Relaxed crystal structures

Sc3VO6 (R-3), relaxed in HSE06:
{"group": "R-3", "cell": {"a": 8.794, "c": 10.246}, "sites": [["Sc", "18f", 0.0428, 0.2678, 0.2049], ["V", "3a", 0, 0, 0], ["V", "3b", 0, 0, 0.5], ["O", "18f", 0.025, 0.2102, 0.4004], ["O", "18f", 0.0269, 0.1871, 0.8768]]}

La2TiVO6 (C2/m), relaxed in HSE06:
{"group": "C2/m", "cell": {"a": 9.637, "b": 5.54, "c": 5.618, "beta": 125.24}, "sites": [["La", "4i", 0.2495, 0, 0.7601], ["Ti", "2a", 0, 0, 0], ["V", "2d", 0, 0.5, 0.5], ["O", "4i", 0.2399, 0, 0.329], ["O", "8j", 0.0497, 0.2438, 0.81]]}

BaSrVWO6 (R-3m), relaxed in HSE06:
{"group": "R-3m", "cell": {"a": 5.663, "c": 27.715}, "sites": [["Ba", "6c", 0, 0, 0.1248], ["Sr", "6c", 0, 0, 0.3745], ["V", "6c", 0, 0, 0.2505], ["W", "3a", 0, 0, 0], ["W", "3b", 0, 0, 0.5], ["O", "18h", 0.1587, 0.8413, 0.4594], ["O", "18h", 0.1611, 0.8389, 0.9607]]}

BaLaNbVO6 (R-3), relaxed in HSE06:
{"group": "R-3", "cell": {"a": 5.735, "c": 27.636}, "sites": [["Ba", "6c", 0, 0, 0.1273], ["La", "6c", 0, 0, 0.3789], ["V", "6c", 0, 0, 0.2514], ["Nb", "3a", 0, 0, 0], ["Nb", "3b", 0, 0, 0.5], ["O", "18f", 0.3248, 0.2347, 0.0389], ["O", "18f", 0.5218, 0.5391, 0.1234]]}

KLaVWO6 (R-3), relaxed in HSE06:
{"group": "R-3", "cell": {"a": 5.63, "c": 27.258}, "sites": [["K", "6c", 0, 0, 0.1295], ["La", "6c", 0, 0, 0.3825], ["V", "6c", 0, 0, 0.2497], ["W", "3a", 0, 0, 0], ["W", "3b", 0, 0, 0.5], ["O", "18f", 0.3245, 0.2133, 0.0385], ["O", "18f", 0.5085, 0.5326, 0.1234]]}

SrCaVWO6 (P-1), relaxed in HSE06:
{"group": "P-1", "cell": {"a": 5.542, "b": 5.555, "c": 9.57, "alpha": 73.39, "beta": 73.5, "gamma": 60.23}, "sites": [["Sr", "2i", 0.1207, 0.1295, 0.6253], ["Ca", "2i", 0.3919, 0.3617, 0.8736], ["V", "2i", 0.2489, 0.2503, 0.2469], ["W", "1a", 0, 0, 0], ["W", "1h", 0.5, 0.5, 0.5], ["O", "2i", 0.0254, 0.2027, 0.1224], ["O", "2i", 0.1234, 0.6031, 0.6058], ["O", "2i", 0.1572, 0.6555, 0.1356], ["O", "2i", 0.3665, 0.8441, 0.3602], ["O", "2i", 0.3776, 0.9238, 0.9001], ["O", "2i", 0.4393, 0.3211, 0.3789]]}

Ba2SrCaV2W2O12 (R-3), relaxed in HSE06:
{"group": "R-3", "cell": {"a": 5.647, "c": 55.04}, "sites": [["Sr", "6c", 0, 0, 0.0611], ["Ca", "6c", 0, 0, 0.3123], ["Ba", "6c", 0, 0, 0.4361], ["Ba", "6c", 0, 0, 0.1883], ["V", "6c", 0, 0, 0.3731], ["V", "6c", 0, 0, 0.1238], ["W", "3a", 0, 0, 0], ["W", "6c", 0, 0, 0.2525], ["W", "3b", 0, 0, 0.5], ["O", "18f", 0.686, 0.771, 0.0196], ["O", "18f", 0.4706, 0.4527, 0.0607], ["O", "18f", 0.8421, 0.1876, 0.1011], ["O", "18f", 0.1692, 0.8223, 0.1464]]}

BaSrVWO6 (R-3), relaxed in r2SCANh:
{"group": "R-3", "cell": {"a": 5.729, "c": 27.939}, "sites": [["Ba", "6c", 0, 0, 0.1278], ["Sr", "6c", 0, 0, 0.2812], ["V", "6c", 0, 0, 0.4087], ["W", "3a", 0, 0, 0], ["W", "3b", 0, 0, 0.5], ["O", "18f", 0.1909, 0.318, 0.0388], ["O", "18f", 0.4756, 0.9822, 0.1251]]}

Ba2Sr4V3W3O18 (R-3), relaxed in r2SCANh:
{"group": "R-3", "cell": {"a": 5.672, "c": 41.692}, "sites": [["Ba", "6c", 0, 0, 0.1934], ["Sr", "6c", 0, 0, 0.0888], ["Sr", "6c", 0, 0, 0.3604], ["V", "3a", 0, 0, 0], ["V", "6c", 0, 0, 0.4391], ["W", "6c", 0, 0, 0.2802], ["W", "3b", 0, 0, 0.5], ["O", "18f", 0.3486, 0.2059, 0.0272], ["O", "18f", 0.5357, 0.5242, 0.0798], ["O", "18f", 0.1614, 0.8127, 0.1387]]}

Ba3SrV2W2O12 (R-3), relaxed in r2SCANh:
{"group": "R-3", "cell": {"a": 5.763, "c": 56.262}, "sites": [["Ba", "6c", 0, 0, 0.0634], ["Ba", "6c", 0, 0, 0.4355], ["Ba", "6c", 0, 0, 0.1421], ["Sr", "6c", 0, 0, 0.3594], ["V", "6c", 0, 0, 0.2963], ["V", "6c", 0, 0, 0.2051], ["W", "3a", 0, 0, 0], ["W", "6c", 0, 0, 0.2508], ["W", "3b", 0, 0, 0.5], ["O", "18f", 0.8096, 0.6832, 0.0193], ["O", "18f", 0.524, 0.0189, 0.0619], ["O", "18f", 0.8187, 0.6451, 0.1031], ["O", "18f", 0.4939, 0.9841, 0.1471]]}

Ra3SrV2W2O12 (R-3), relaxed in r2SCANh:
{"group": "R-3", "cell": {"a": 5.842, "c": 56.786}, "sites": [["Ra", "6c", 0, 0, 0.0629], ["Ra", "6c", 0, 0, 0.4356], ["Ra", "6c", 0, 0, 0.1424], ["Sr", "6c", 0, 0, 0.3589], ["V", "6c", 0, 0, 0.2968], ["V", "6c", 0, 0, 0.2051], ["W", "3a", 0, 0, 0], ["W", "6c", 0, 0, 0.2513], ["W", "3b", 0, 0, 0.5], ["O", "18f", 0.8131, 0.6843, 0.0189], ["O", "18f", 0.5218, 0.0246, 0.0614], ["O", "18f", 0.8173, 0.6377, 0.1027], ["O", "18f", 0.4912, 0.9814, 0.1473]]}

Ra3SrV2W2O12 (R-3), relaxed in HSE06:
{"group": "R-3", "cell": {"a": 5.847, "c": 56.836}, "sites": [["Ra", "6c", 0, 0, 0.0629], ["Ra", "6c", 0, 0, 0.4356], ["Ra", "6c", 0, 0, 0.1424], ["Sr", "6c", 0, 0, 0.3593], ["V", "6c", 0, 0, 0.2967], ["V", "6c", 0, 0, 0.2053], ["W", "3a", 0, 0, 0], ["W", "6c", 0, 0, 0.2513], ["W", "3b", 0, 0, 0.5], ["O", "18f", 0.808, 0.6868, 0.0189], ["O", "18f", 0.5247, 0.0252, 0.0615], ["O", "18f", 0.8165, 0.6375, 0.1026], ["O", "18f", 0.4908, 0.9801, 0.1474]]}
